Relaxed surfaces of IrRh7Al8 (Pm-3m)

Miller indices refer to the conventional cell with roughly a = 6.0 Å. A slab's termination, or an adsorbate's site, needn't be the most stable one. Unless it was free, the lattice is the bulk crystal's, which may come from another functional.

A (110) slab (24 Al, 3 Ir and 21 Rh atoms), relaxed in r2SCAN with the first 16 atoms held:
48
Lattice="5.9592 0 0 0 8.4276 0 0 0 24.8788" pbc="T T F"
Al 1.493 0 11.392
Al 4.466 0 11.392
Rh 0 2.107 11.388
Rh 2.98 2.107 11.388
Al 1.493 4.214 11.384
Al 4.466 4.214 11.384
Rh 0 6.321 11.388
Rh 2.98 6.321 11.388
Rh 0 0 13.495
Rh 2.98 0 13.495
Al 1.493 2.103 13.495
Al 4.466 2.103 13.495
Ir 0 4.214 13.495
Rh 2.98 4.214 13.495
Al 1.493 6.325 13.495
Al 4.466 6.325 13.495
Al 1.487 0 7.106
Al 4.472 0 7.106
Al 1.487 4.214 7.1
Al 4.472 4.214 7.1
Rh 0 2.107 7.264
Rh 2.98 2.111 7.263
Rh 0 6.321 7.264
Rh 2.98 6.317 7.263
Al 1.493 2.11 9.247
Al 4.467 2.11 9.247
Al 1.493 6.317 9.247
Al 4.467 6.317 9.247
Ir 0 0 9.327
Rh 2.98 0 9.326
Rh 0 4.214 9.325
Rh 2.98 4.214 9.325
Rh 0 2.115 15.548
Rh 0 6.313 15.548
Al 1.492 0 15.629
Al 4.467 0 15.629
Rh 2.98 2.106 15.562
Al 1.492 4.214 15.642
Al 4.468 4.214 15.642
Rh 2.98 6.322 15.562
Ir 0 0 17.61
Rh 2.98 0 17.621
Rh 0 4.214 17.621
Rh 2.98 4.214 17.622
Al 1.477 2.102 17.796
Al 4.482 2.102 17.796
Al 1.477 6.326 17.796
Al 4.482 6.326 17.796

A (211) slab (40 Al, 5 Ir and 35 Rh atoms), relaxed in r2SCAN:
80
Lattice="8.4276 0 0 0 10.3217 0 0 0 26.5091" pbc="T T F"
Al 6.32 4.269 7.312
Al 6.287 9.429 7.3
Rh 6.311 1.733 7.389
Rh 6.323 6.888 7.379
Al 0.04 2.527 8.344
Al 4.143 2.512 8.331
Al 4.18 7.696 8.333
Al 0.032 7.686 8.36
Rh 4.241 5.08 8.484
Rh 8.406 5.082 8.487
Rh 8.383 10.245 8.473
Ir 4.242 10.252 8.5
Al 2.097 0.833 9.43
Al 2.113 5.985 9.464
Al 6.322 0.806 9.633
Rh 2.103 3.391 9.596
Al 6.32 5.964 9.621
Rh 2.112 8.555 9.587
Rh 6.321 3.381 9.709
Rh 6.332 8.533 9.714
Rh 0.015 1.697 10.844
Al 0.016 4.271 10.814
Al 4.198 4.28 10.808
Ir 0.019 6.856 10.85
Rh 4.204 6.863 10.843
Al 0.024 9.442 10.807
Al 4.207 9.44 10.826
Rh 4.201 1.707 10.858
Al 2.106 2.576 11.998
Rh 6.324 5.153 12.049
Al 2.116 7.739 12.003
Rh 2.111 10.315 12.047
Rh 6.327 10.31 12.05
Al 6.325 2.557 12.054
Rh 2.11 5.155 12.058
Al 6.323 7.72 12.06
Al 0.015 0.862 13.246
Al 4.208 0.856 13.256
Rh 0.008 3.441 13.255
Ir 4.208 3.441 13.255
Al 0.015 6.019 13.263
Al 4.208 6.025 13.253
Rh 0.014 8.601 13.255
Rh 4.209 8.601 13.255
Al 6.323 9.483 14.449
Rh 2.11 1.726 14.451
Rh 6.324 1.728 14.46
Al 2.106 4.305 14.512
Al 6.325 4.324 14.455
Rh 2.111 6.888 14.462
Rh 6.327 6.893 14.459
Al 2.116 9.464 14.506
Ir 0.019 0.025 15.659
Rh 4.204 0.018 15.667
Al 0.016 2.61 15.695
Al 4.198 2.602 15.701
Rh 0.015 5.185 15.665
Rh 4.201 5.174 15.651
Al 0.024 7.761 15.702
Al 4.207 7.763 15.683
Rh 6.321 3.5 16.8
Rh 6.332 8.67 16.795
Al 6.32 0.917 16.888
Rh 2.103 3.49 16.913
Al 6.322 6.075 16.876
Rh 2.112 8.648 16.922
Al 2.113 0.896 17.045
Al 2.097 6.048 17.08
Rh 4.241 1.801 18.025
Rh 8.406 1.799 18.022
Ir 4.242 6.95 18.009
Rh 8.383 6.958 18.036
Al 0.032 9.517 18.149
Al 0.04 4.354 18.165
Al 4.143 4.369 18.178
Al 4.18 9.507 18.176
Rh 6.311 5.148 19.12
Rh 6.323 10.315 19.13
Al 6.32 2.612 19.197
Al 6.287 7.774 19.209

A (321) slab (56 Al, 7 Ir and 49 Rh atoms), relaxed in r2SCAN with the first 48 atoms held:
112
Lattice="10.3217 0 0 3.4406 12.8734 0 0 0 26.2898" pbc="T T F"
Al 7.743 6.897 11.147
Al 0.862 0.455 11.153
Rh 3.441 0.46 11.152
Al 6.019 0.464 11.15
Rh 8.601 0.46 11.152
Al 2.579 6.896 11.156
Rh 5.161 6.896 11.152
Rh 10.322 6.896 11.152
Rh 3.441 4.598 11.948
Al 6.019 4.594 11.945
Rh 8.601 4.598 11.948
Rh 5.161 11.034 11.948
Al 7.736 11.034 11.948
Ir 10.322 11.034 11.948
Al 12.907 11.034 11.948
Al 11.184 4.601 11.951
Rh 1.72 2.299 12.744
Al 4.302 2.3 12.74
Rh 6.881 2.299 12.744
Al 9.46 2.298 12.749
Rh 3.441 8.736 12.744
Al 6.019 8.74 12.743
Rh 8.601 8.736 12.744
Al 11.184 8.731 12.746
Rh 0 0 13.541
Rh 5.161 0 13.541
Al 7.743 0.004 13.544
Rh 1.72 6.437 13.541
Al 4.295 6.437 13.541
Ir 6.881 6.437 13.541
Al 9.467 6.437 13.541
Al 6.019 12.87 13.537
Al 2.579 4.143 14.335
Rh 5.161 4.138 14.337
Al 7.743 4.133 14.339
Rh 10.322 4.138 14.337
Al 4.302 10.575 14.332
Rh 6.881 10.575 14.337
Al 9.46 10.574 14.342
Rh 12.042 10.575 14.337
Al 0.855 1.839 15.133
Ir 3.441 1.839 15.133
Al 6.026 1.839 15.133
Rh 8.601 1.839 15.133
Al 2.579 8.272 15.13
Rh 5.161 8.276 15.133
Al 7.743 8.279 15.137
Rh 10.322 8.276 15.133
Al 4.323 11.888 7.284
Al 9.441 11.896 7.285
Ir 6.905 11.878 7.401
Rh 12.091 11.888 7.376
Al 7.705 9.576 7.937
Al 12.864 9.569 7.928
Rh 5.11 9.617 8.074
Rh 10.279 9.634 8.07
Al 4.272 0.96 8.726
Al 9.43 0.971 8.733
Al 5.979 7.294 8.667
Al 11.166 7.314 8.673
Rh 1.662 0.865 8.845
Rh 6.821 0.861 8.841
Ir 3.404 7.364 8.861
Rh 8.572 7.357 8.855
Al 4.291 5.042 9.457
Al 9.447 5.021 9.472
Rh 1.697 5.103 9.639
Rh 6.854 5.102 9.64
Rh 3.41 11.462 9.642
Al 5.981 11.471 9.595
Al 11.149 11.483 9.566
Rh 8.575 11.459 9.659
Al 2.559 2.799 10.201
Al 7.725 2.801 10.179
Rh 5.128 2.767 10.339
Ir 10.296 2.764 10.343
Al 9.438 9.163 10.343
Al 4.276 9.17 10.354
Rh 6.853 9.19 10.397
Rh 12.007 9.203 10.406
Rh 3.468 5.972 15.941
Rh 8.63 5.971 15.94
Rh 5.188 12.415 15.886
Al 7.763 12.439 15.939
Rh 10.347 12.415 15.886
Al 12.921 12.447 15.935
Al 6.046 5.939 16.08
Al 11.199 5.935 16.098
Rh 1.746 3.635 16.647
Rh 6.909 3.634 16.647
Ir 3.471 10.15 16.638
Rh 8.629 10.149 16.638
Al 6.053 10.126 16.715
Al 11.206 10.127 16.714
Al 4.313 3.701 16.806
Al 9.475 3.709 16.81
Rh 5.193 1.375 17.432
Rh 10.348 1.377 17.431
Rh 6.941 7.873 17.443
Rh 12.096 7.873 17.441
Al 4.326 7.783 17.548
Al 9.491 7.771 17.549
Al 2.605 1.427 17.593
Al 7.765 1.427 17.598
Rh 6.919 11.979 18.215
Rh 12.074 11.982 18.212
Al 4.326 12.017 18.334
Al 9.491 12.022 18.335
Rh 5.108 9.718 18.923
Rh 10.265 9.718 18.916
Al 7.721 9.714 18.986
Al 12.876 9.714 18.996

A (210) slab (32 Al, 4 Ir and 28 Rh atoms), relaxed in r2SCAN with the first 28 atoms held:
64
Lattice="5.9592 0 0 0 13.3252 0 0 0 25.0055" pbc="T T F"
Rh 0 3.998 10.503
Rh 2.98 3.998 10.503
Ir 0 10.66 10.503
Rh 2.98 10.66 10.503
Al 1.493 5.998 11.165
Al 4.466 5.998 11.165
Al 1.493 12.663 11.17
Al 4.466 12.663 11.17
Rh 0 1.333 11.835
Rh 2.98 1.333 11.835
Rh 0 7.995 11.835
Rh 2.98 7.995 11.835
Al 1.493 3.327 12.5
Al 4.466 3.327 12.5
Al 1.493 9.993 12.505
Al 4.466 9.993 12.505
Ir 0 5.33 13.168
Rh 2.98 5.33 13.168
Rh 0 11.993 13.168
Rh 2.98 11.993 13.168
Al 1.493 0.668 13.83
Al 4.466 0.668 13.83
Al 1.493 7.333 13.835
Al 4.466 7.333 13.835
Rh 0 2.665 14.5
Rh 2.98 2.665 14.5
Rh 0 9.328 14.5
Rh 2.98 9.328 14.5
Al 1.489 0.896 7.302
Al 4.47 0.896 7.302
Ir 0 2.721 7.949
Rh 2.98 2.713 7.945
Rh 0 9.346 7.988
Rh 2.98 9.338 7.981
Al 1.478 4.747 8.382
Al 4.481 4.747 8.382
Al 1.497 11.244 8.442
Al 4.462 11.244 8.442
Rh 0 13.236 9.111
Rh 2.98 13.252 9.102
Rh 0 6.602 9.224
Rh 2.98 6.589 9.22
Al 1.49 2.012 9.848
Al 4.47 2.012 9.848
Al 1.495 8.589 9.79
Al 4.464 8.589 9.79
Al 1.489 4.736 15.218
Al 4.47 4.736 15.218
Al 1.492 11.311 15.157
Al 4.468 11.311 15.157
Rh 0 6.732 15.78
Rh 2.98 6.731 15.784
Ir 0 0.076 15.893
Rh 2.98 0.074 15.887
Al 1.48 2.085 16.557
Al 4.479 2.085 16.557
Al 1.486 8.581 16.608
Al 4.473 8.581 16.608
Rh 0 3.994 17.026
Rh 2.98 3.975 17.017
Rh 0 10.604 17.052
Rh 2.98 10.605 17.056
Al 1.487 12.418 17.702
Al 4.472 12.418 17.702
